Relaxed structures from a DFT study of (CH3)3CNH2 adsorbed on W(110)

They can include metastable forms and reference structures, such as a clean host or a free molecule. Learned potentials proposed many of the starting structures, and made any amorphous part.

A slab (C4H11NW64), relaxed in rev-vdW-DF2 with the first 32 atoms held:
80
Lattice="10.9878 0 0 -3.6626 10.3594 0 0 0 25" pbc="T T F"
W 0 0 6
W 2.747 0 6
W 5.494 0 6
W 8.241 0 6
W -0.916 2.59 6
W 1.831 2.59 6
W 4.578 2.59 6
W 7.325 2.59 6
W -1.831 5.18 6
W 0.916 5.18 6
W 3.663 5.18 6
W 6.41 5.18 6
W -2.747 7.769 6
W 0 7.769 6
W 2.747 7.769 6
W 5.494 7.769 6
W 0.916 1.295 8.243
W 3.663 1.295 8.243
W 6.41 1.295 8.243
W 9.156 1.295 8.243
W 0 3.885 8.243
W 2.747 3.885 8.243
W 5.494 3.885 8.243
W 8.241 3.885 8.243
W -0.916 6.475 8.243
W 1.831 6.475 8.243
W 4.578 6.475 8.243
W 7.325 6.475 8.243
W -1.831 9.064 8.243
W 0.916 9.064 8.243
W 3.663 9.064 8.243
W 6.41 9.064 8.243
W 0.001 0.004 10.484
W 2.747 0 10.489
W 5.495 0 10.493
W -0.916 2.591 10.484
W 1.831 2.59 10.489
W 4.578 2.59 10.489
W 7.326 2.589 10.488
W 0.914 5.18 10.484
W 3.659 5.178 10.484
W 6.41 5.179 10.488
W 9.142 5.19 10.498
W -2.746 7.769 10.487
W 0.001 7.769 10.488
W 2.748 7.771 10.485
W 5.509 7.759 10.493
W 4.577 10.358 10.485
W 0.003 3.883 12.649
W 5.478 3.875 12.646
W -0.905 6.486 12.65
W 4.562 6.464 12.636
W -1.827 9.083 12.646
W 6.415 9.083 12.636
W 0.915 1.299 12.661
W 3.663 1.295 12.665
W 6.41 1.289 12.66
W 9.157 1.293 12.655
W 2.743 3.885 12.661
W 8.234 3.872 12.65
W 1.834 6.476 12.655
W 0.921 9.067 12.66
W 3.667 9.061 12.661
W 7.336 6.467 12.784
N 7.183 6.565 15.093
H 8.549 4.136 15.156
H -1.038 6.184 15.158
H 6.222 6.225 15.237
H 7.136 7.583 15.241
H 7.02 4.051 16.086
C 8.04 4.465 16.084
C -1.535 6.545 16.081
H -1.527 7.646 16.07
C 8.04 5.985 16.197
H 8.599 4.022 16.923
H -0.919 6.199 16.924
C 7.412 6.414 17.531
H 6.382 6.034 17.62
H 7.387 7.511 17.619
H 7.995 6.018 18.375

A slab (C4H11NW64), relaxed in rev-vdW-DF2 with the first 32 atoms held:
80
Lattice="10.9878 0 0 -3.6626 10.3594 0 0 0 25" pbc="T T F"
W 0 0 6
W 2.747 0 6
W 5.494 0 6
W 8.241 0 6
W -0.916 2.59 6
W 1.831 2.59 6
W 4.578 2.59 6
W 7.325 2.59 6
W -1.831 5.18 6
W 0.916 5.18 6
W 3.663 5.18 6
W 6.41 5.18 6
W -2.747 7.769 6
W 0 7.769 6
W 2.747 7.769 6
W 5.494 7.769 6
W 0.916 1.295 8.243
W 3.663 1.295 8.243
W 6.41 1.295 8.243
W 9.156 1.295 8.243
W 0 3.885 8.243
W 2.747 3.885 8.243
W 5.494 3.885 8.243
W 8.241 3.885 8.243
W -0.916 6.475 8.243
W 1.831 6.475 8.243
W 4.578 6.475 8.243
W 7.325 6.475 8.243
W -1.831 9.064 8.243
W 0.916 9.064 8.243
W 3.663 9.064 8.243
W 6.41 9.064 8.243
W 0 0.002 10.488
W 2.747 0 10.49
W 5.495 0 10.49
W 8.241 -0.001 10.484
W -0.914 2.592 10.486
W 1.831 2.592 10.492
W 4.578 2.59 10.488
W 7.326 2.587 10.484
W 0.914 5.179 10.485
W 3.66 5.181 10.487
W 6.408 5.18 10.485
W 9.141 5.19 10.496
W -2.748 7.769 10.49
W 0.003 7.772 10.485
W 2.749 7.77 10.485
W 5.508 7.758 10.497
W 5.487 3.871 12.642
W 8.239 3.871 12.638
W -0.897 6.488 12.638
W 6.417 9.087 12.639
W 0.914 1.3 12.664
W 3.661 1.292 12.665
W 6.411 1.289 12.656
W 9.156 1.296 12.658
W -0.004 3.89 12.661
W 2.739 3.884 12.658
W 1.83 6.475 12.654
W 4.571 6.469 12.65
W -1.821 9.079 12.651
W 0.92 9.066 12.661
W 3.665 9.069 12.653
W 7.319 6.467 12.789
N 7.497 6.581 15.094
H 4.731 6.189 15.156
H 8.441 6.194 15.235
H 7.615 7.599 15.208
H 6.191 4.155 15.298
H 5.199 7.72 15.961
C 5.213 6.624 16.055
C 6.634 4.556 16.226
C 6.627 6.081 16.227
H 7.657 4.155 16.305
H 4.589 6.335 16.914
H 6.047 4.176 17.074
C 7.237 6.61 17.533
H 7.25 7.711 17.544
H 8.27 6.249 17.659
H 6.65 6.268 18.398

A slab (C4H11NW64), relaxed in rev-vdW-DF2 with the first 32 atoms held:
80
Lattice="10.9878 0 0 -3.6626 10.3594 0 0 0 25" pbc="T T F"
W 0 0 6
W 2.747 0 6
W 5.494 0 6
W 8.241 0 6
W -0.916 2.59 6
W 1.831 2.59 6
W 4.578 2.59 6
W 7.325 2.59 6
W -1.831 5.18 6
W 0.916 5.18 6
W 3.663 5.18 6
W 6.41 5.18 6
W -2.747 7.769 6
W 0 7.769 6
W 2.747 7.769 6
W 5.494 7.769 6
W 0.916 1.295 8.243
W 3.663 1.295 8.243
W 6.41 1.295 8.243
W 9.156 1.295 8.243
W 0 3.885 8.243
W 2.747 3.885 8.243
W 5.494 3.885 8.243
W 8.241 3.885 8.243
W -0.916 6.475 8.243
W 1.831 6.475 8.243
W 4.578 6.475 8.243
W 7.325 6.475 8.243
W -1.831 9.064 8.243
W 0.916 9.064 8.243
W 3.663 9.064 8.243
W 6.41 9.064 8.243
W 2.746 0 10.484
W 5.49 -0.001 10.484
W 10.973 0.01 10.496
W -0.916 2.589 10.49
W 1.833 2.59 10.488
W 4.579 2.592 10.485
W 7.34 2.579 10.495
W -1.83 5.182 10.485
W 0.916 5.18 10.49
W 3.664 5.18 10.492
W 6.41 5.178 10.485
W -2.746 7.771 10.484
W 0 7.77 10.49
W 2.747 7.77 10.489
W 5.495 7.767 10.487
W 4.579 10.358 10.486
W 0.93 1.308 12.641
W 6.394 1.29 12.635
W 8.247 3.906 12.637
W 3.654 9.056 12.646
W 6.409 9.055 12.646
W 3.663 1.295 12.658
W 0.009 3.898 12.652
W 2.752 3.885 12.663
W 5.5 3.883 12.662
W -0.915 6.478 12.661
W 1.829 6.472 12.665
W 4.58 6.467 12.658
W 7.326 6.474 12.655
W -1.829 9.068 12.653
W 0.91 9.063 12.655
W 9.152 1.279 12.79
N 9.129 1.479 15.095
H 9.999 2.011 15.237
H 8.376 2.174 15.214
H 6.387 9.204 15.221
H 3.922 9.51 15.241
H 6.819 0.503 16.117
C 6.482 9.83 16.13
C 3.989 10.142 16.145
H -3.521 10.321 16.098
C 9.006 0.479 16.225
H 6.455 9.148 16.992
H 3.853 9.485 17.017
C 9.11 1.271 17.537
H 10.076 1.796 17.603
H 8.303 2.016 17.611
H 9.03 0.595 18.4

A slab (C4H11NW64), relaxed in rev-vdW-DF2 with the first 32 atoms held:
80
Lattice="10.9878 0 0 -3.6626 10.3594 0 0 0 25" pbc="T T F"
W 0 0 6
W 2.747 0 6
W 5.494 0 6
W 8.241 0 6
W -0.916 2.59 6
W 1.831 2.59 6
W 4.578 2.59 6
W 7.325 2.59 6
W -1.831 5.18 6
W 0.916 5.18 6
W 3.663 5.18 6
W 6.41 5.18 6
W -2.747 7.769 6
W 0 7.769 6
W 2.747 7.769 6
W 5.494 7.769 6
W 0.916 1.295 8.243
W 3.663 1.295 8.243
W 6.41 1.295 8.243
W 9.156 1.295 8.243
W 0 3.885 8.243
W 2.747 3.885 8.243
W 5.494 3.885 8.243
W 8.241 3.885 8.243
W -0.916 6.475 8.243
W 1.831 6.475 8.243
W 4.578 6.475 8.243
W 7.325 6.475 8.243
W -1.831 9.064 8.243
W 0.916 9.064 8.243
W 3.663 9.064 8.243
W 6.41 9.064 8.243
W 0 0.002 10.492
W 2.747 0 10.488
W 8.242 0.002 10.486
W 1.829 2.591 10.487
W 4.577 2.589 10.485
W 7.31 2.6 10.496
W 10.071 2.589 10.485
W -1.829 5.182 10.485
W 0.918 5.18 10.485
W 3.677 5.168 10.497
W 6.409 5.179 10.49
W -2.747 7.77 10.49
W 0.001 7.77 10.49
W 2.747 7.769 10.484
W 5.494 7.772 10.488
W 1.833 10.356 10.483
W 3.655 1.28 12.64
W 6.406 1.282 12.64
W 8.259 3.899 12.638
W 4.585 6.499 12.638
W 0.908 1.293 12.658
W 9.153 1.3 12.661
W -0.002 3.885 12.654
W 2.739 3.878 12.651
W -0.912 6.475 12.661
W 1.835 6.479 12.654
W 7.335 6.489 12.651
W -1.833 9.062 12.665
W 0.917 9.058 12.656
W 3.662 9.066 12.658
W 6.408 9.069 12.664
W 5.489 3.877 12.788
H 2.913 3.483 15.133
N 5.651 4.017 15.095
H 6.612 3.677 15.244
H 5.719 5.04 15.201
H 4.489 1.529 15.307
H 3.288 5.041 15.938
C 3.36 3.948 16.036
C 4.89 1.962 16.24
C 4.799 3.483 16.226
H 5.933 1.62 16.343
H 2.742 3.629 16.889
H 4.308 1.556 17.081
C 5.366 4.059 17.531
H 5.315 5.16 17.531
H 6.417 3.76 17.669
H 4.792 3.693 18.394
